Relaxed point defects in BaSr3Mn2Ti2O12 (P63/mmc)

Each is one defect in a periodic cell, named by the atoms that it adds and removes. Nearby atoms may have rearranged, and its site needn't be the most stable one. Unless it was free, the lattice is the bulk crystal's, which may come from another functional.

One O vacancy (Ba8Mn16O95Sr24Ti16), relaxed in r2SCAN:
159
Lattice="5.5258 -9.5679 0 0 -19.1357 0 0 0 -18.1233" pbc="T T T"
O 5.521 -23.918 -18.12
O 1.436 -21.544 -18.077
O 2.756 -19.132 -18.112
Sr 5.511 -19.127 -18.114
O 4.137 -16.74 -18.112
Sr 2.756 -14.336 -18.115
O 1.445 -11.988 -18.053
O 2.818 -9.609 -18.054
Sr 5.508 -9.57 -18.115
O 4.14 -7.172 -18.12
O 0.041 -4.824 -18.077
Sr 2.746 -4.775 -18.121
Ti 2.75 -17.534 -16.996
Ti 5.517 -12.752 -17.028
Ti 0 -12.746 -17.021
Ti 2.753 -7.978 -17.021
O 4.086 -23.112 -15.923
O 5.505 -20.691 -15.904
O 1.344 -18.344 -15.897
O 4.156 -18.345 -15.892
O 2.749 -15.911 -15.898
O 1.369 -13.584 -15.875
O 4.088 -13.552 -15.908
O 5.496 -11.116 -15.908
O 1.336 -8.774 -15.904
O 4.164 -8.746 -15.875
O 2.725 -6.334 -15.922
O 1.387 -3.99 -15.862
Sr 5.505 -25.503 -15.738
Sr 2.739 -20.73 -15.745
Sr 5.514 -15.927 -15.745
Sr 2.751 -11.157 -15.749
Mn 2.745 -4.774 -14.852
Mn 5.513 -19.129 -14.849
Mn 2.745 -14.345 -14.848
Mn 5.511 -9.557 -14.848
O 5.523 -27.254 -13.592
O 4.005 -24.637 -13.593
O 2.757 -22.473 -13.593
Ba 5.507 -22.321 -13.592
O 1.235 -19.854 -13.593
O 4.267 -19.85 -13.592
O 5.515 -17.689 -13.593
Ba 2.753 -17.536 -13.593
O 1.506 -15.075 -13.592
O 4.002 -15.063 -13.593
O 2.745 -12.905 -13.593
Ba 5.508 -12.748 -13.593
O 1.236 -10.282 -13.593
O 4.264 -10.276 -13.592
Ba 2.75 -7.961 -13.592
O 1.507 -5.502 -13.592
Mn 5.513 -19.128 -12.337
Mn 2.746 -14.345 -12.338
Mn 5.511 -9.557 -12.337
Mn 2.745 -4.774 -12.333
Sr 5.505 -25.502 -11.447
Sr 2.74 -20.73 -11.441
Sr 5.514 -15.926 -11.44
Sr 2.752 -11.156 -11.436
O 4.087 -23.112 -11.262
O 5.506 -20.69 -11.281
O 1.344 -18.345 -11.288
O 4.156 -18.345 -11.294
O 2.75 -15.911 -11.288
O 1.37 -13.584 -11.31
O 4.089 -13.553 -11.277
O 5.496 -11.116 -11.277
O 1.337 -8.773 -11.281
O 4.164 -8.746 -11.31
O 2.725 -6.334 -11.262
O 1.387 -3.99 -11.323
Ti 2.75 -17.533 -10.19
Ti 5.517 -12.752 -10.157
Ti 0 -12.745 -10.163
Ti 2.753 -7.978 -10.164
O 5.521 -23.918 -9.065
O 1.436 -21.543 -9.108
O 2.756 -19.132 -9.074
Sr 5.511 -19.127 -9.072
O 1.383 -16.744 -9.053
O 4.138 -16.739 -9.073
Sr 2.756 -14.335 -9.07
O 1.446 -11.987 -9.131
O 2.819 -9.609 -9.13
Sr 5.509 -9.57 -9.07
O 4.141 -7.172 -9.065
O 0.041 -4.824 -9.108
Sr 2.747 -4.774 -9.064
O 4.212 -21.496 -8.989
O 4.223 -12.005 -9.003
O 1.389 -7.249 -8.99
Ti 5.503 -25.5 -7.971
Ti 2.756 -20.719 -7.957
Ti 5.512 -15.946 -7.957
Ti 2.747 -11.152 -7.959
O 1.306 -19.937 -6.866
Sr 2.695 -17.501 -6.859
O 4.111 -15.08 -6.866
O 1.381 -10.366 -6.942
O 5.52 -27.132 -6.839
O 4.109 -24.696 -6.841
O 2.752 -22.35 -6.835
O 4.057 -19.842 -6.778
O 5.405 -17.512 -6.779
O 1.399 -15.131 -6.839
O 2.733 -12.778 -6.826
O 4.149 -10.327 -6.826
O 1.399 -5.56 -6.835
Sr 5.513 -22.322 -6.679
Sr 5.499 -12.741 -6.705
Sr 2.755 -7.961 -6.68
Mn 5.503 -19.122 -5.805
Mn 2.755 -14.345 -5.792
Mn 5.517 -9.563 -5.791
Mn 2.756 -4.779 -5.791
O 4.004 -23.197 -4.531
Ba 2.712 -20.759 -4.53
O 5.434 -20.534 -4.531
O 1.274 -18.429 -4.528
Ba 0.012 -15.952 -4.531
O 2.789 -15.808 -4.531
O 1.501 -13.638 -4.531
O 3.994 -13.611 -4.531
Ba 2.731 -11.144 -4.531
O 5.5 -11.003 -4.53
O 1.165 -8.789 -4.531
O 4.277 -8.831 -4.531
Ba 0 -6.319 -4.53
O 2.758 -6.22 -4.531
O 1.506 -4.058 -4.531
Mn 5.503 -19.123 -3.257
Mn 2.754 -14.345 -3.27
Mn 5.515 -9.564 -3.269
Mn 2.756 -4.779 -3.271
Sr 5.512 -22.323 -2.381
Sr 5.499 -12.741 -2.357
Sr 2.754 -7.963 -2.381
O 4.058 -19.842 -2.283
O 5.406 -17.512 -2.283
O 5.518 -27.133 -2.222
O 4.109 -24.696 -2.221
O 2.753 -22.35 -2.227
O 1.304 -19.938 -2.194
Sr 2.694 -17.503 -2.209
O 1.398 -15.132 -2.223
O 4.11 -15.081 -2.195
O 2.731 -12.779 -2.235
O 4.147 -10.328 -2.235
O 1.399 -5.559 -2.227
O 1.381 -10.367 -2.12
Ti 5.502 -25.501 -1.091
Ti 2.756 -20.72 -1.104
Ti 5.512 -15.946 -1.105
Ti 2.746 -11.153 -1.103
O 4.212 -21.497 -0.072
O 4.222 -12.006 -0.058
O 1.388 -7.25 -0.071
O 1.383 -16.745 -0.01
